Relaxed structures from a DFT study of C substituting for Si at the coincidence interface of tetragonal WSi2(110) with Ti-terminated TiN(111)

They can include metastable forms and reference structures, such as a clean host or a free molecule. Learned potentials proposed many of the starting structures, and made any amorphous part.

A slab (CN27Si47Ti36W24, net moment 5.3 μB), relaxed in r2SCAN with the first 30 atoms held:
135
Lattice="9.0291 0 0 4.4596 7.8509 0 0 0 33.88" pbc="T T F"
N 1.391 0.818 12.52
N 4.408 0.818 12.522
N 7.414 0.821 12.527
N 2.881 3.44 12.522
N 5.901 3.442 12.517
N 8.901 3.417 12.461
N 4.369 6.053 12.527
N 7.361 6.063 12.461
N 10.404 6.063 12.454
Ti 8.886 5.18 13.422
Ti 10.402 2.576 13.632
Ti 7.371 7.783 13.632
Ti 4.413 2.576 13.725
Ti 7.414 2.59 13.675
Ti 5.907 5.179 13.675
Ti 11.871 5.183 13.668
Ti 10.363 7.774 13.668
Ti 13.374 7.792 13.751
Si 8.937 2.497 15.885
Si 11.16 3.834 15.91
Si 6.61 3.855 15.916
Si 6.579 6.549 15.885
Si 11.193 6.523 15.89
Si 8.839 7.822 15.91
W 6.65 1.259 16.034
W 4.373 5.172 16.034
W 8.887 5.18 15.976
W 2.151 1.26 16.056
Si 4.372 2.553 16.194
Si 13.402 7.808 16.215
Ti 4.403 2.571 6.504
Ti 7.401 2.569 6.503
Ti 10.422 2.562 6.504
Ti 5.883 5.178 6.503
Ti 8.899 5.188 6.504
Ti 11.904 5.186 6.503
Ti 7.369 7.808 6.504
Ti 10.382 7.801 6.503
Ti 13.395 7.804 6.501
N 2.901 1.696 7.611
N 5.909 1.693 7.612
N 8.916 1.693 7.608
N 4.384 4.313 7.612
N 7.395 4.312 7.606
N 10.406 4.309 7.604
N 5.869 6.928 7.608
N 8.88 6.932 7.604
N 11.896 6.932 7.609
Ti 1.398 0.821 8.82
Ti 4.408 0.823 8.82
Ti 7.418 0.823 8.826
Ti 2.886 3.438 8.82
Ti 5.894 3.438 8.82
Ti 8.904 3.436 8.802
Ti 4.372 6.056 8.826
Ti 7.379 6.057 8.802
Ti 10.393 6.057 8.802
N 8.891 5.183 10.043
N 4.398 2.567 10.084
N 7.404 2.555 10.064
N 10.417 2.556 10.064
N 5.872 5.187 10.064
N 11.913 5.187 10.065
N 7.36 7.807 10.064
N 10.388 7.808 10.065
N 13.386 7.799 10.071
Ti 2.906 1.699 11.334
Ti 5.899 1.695 11.348
Ti 8.918 1.697 11.312
Ti 4.381 4.303 11.348
Ti 7.373 4.299 11.268
Ti 10.421 4.304 11.27
Ti 5.874 6.928 11.312
Ti 8.883 6.947 11.269
Ti 11.88 6.923 11.316
Si 5.532 0.597 18.246
Si 7.779 1.913 18.245
Si 3.245 4.527 18.245
Si 7.77 4.53 18.206
Si 5.5 5.832 18.245
Si 10.005 5.831 18.203
Si 1.035 0.61 18.312
Si 3.252 1.9 18.304
W 5.528 3.226 18.281
W 10.026 3.22 18.251
W 7.745 7.139 18.251
W 12.244 7.134 18.285
W 2.142 1.254 20.544
W 6.655 1.254 20.534
Si 4.4 2.567 20.544
Si 8.908 2.572 20.523
Si 6.639 3.872 20.54
Si 11.143 3.873 20.52
W 4.373 5.18 20.531
W 8.886 5.181 20.525
Si 6.632 6.488 20.527
Si 11.131 6.487 20.542
Si 8.863 7.787 20.526
Si 13.371 7.791 20.544
Si 1.021 0.598 22.808
Si 5.533 0.6 22.817
Si 3.266 1.907 22.815
Si 7.777 1.907 22.805
W 5.514 3.219 22.799
W 10.033 3.219 22.782
Si 3.252 4.529 22.801
Si 7.766 4.532 22.799
Si 5.492 5.832 22.805
Si 10.004 5.832 22.807
W 7.746 7.145 22.803
W 12.257 7.14 22.799
W 2.128 1.261 25.039
W 6.66 1.257 25.034
W 8.885 5.165 25.038
Si 4.388 2.543 25.11
Si 8.925 2.575 25.061
Si 6.639 3.867 25.086
Si 11.164 3.878 25.064
W 4.369 5.178 25.055
Si 6.611 6.483 25.091
Si 11.114 6.496 25.109
Si 8.845 7.784 25.133
Si 13.378 7.799 25.087
W 5.596 3.053 27.211
W 10.103 3.261 27.203
W 7.661 7.095 27.235
W 12.156 7.295 27.211
Si 1.062 0.628 27.378
C 6.425 1.12 27.379
Si 3.235 1.833 27.429
Si 8.027 2.053 27.366
Si 3.334 4.576 27.395
Si 7.808 4.55 27.377
Si 5.437 5.8 27.39
Si 9.929 5.845 27.428
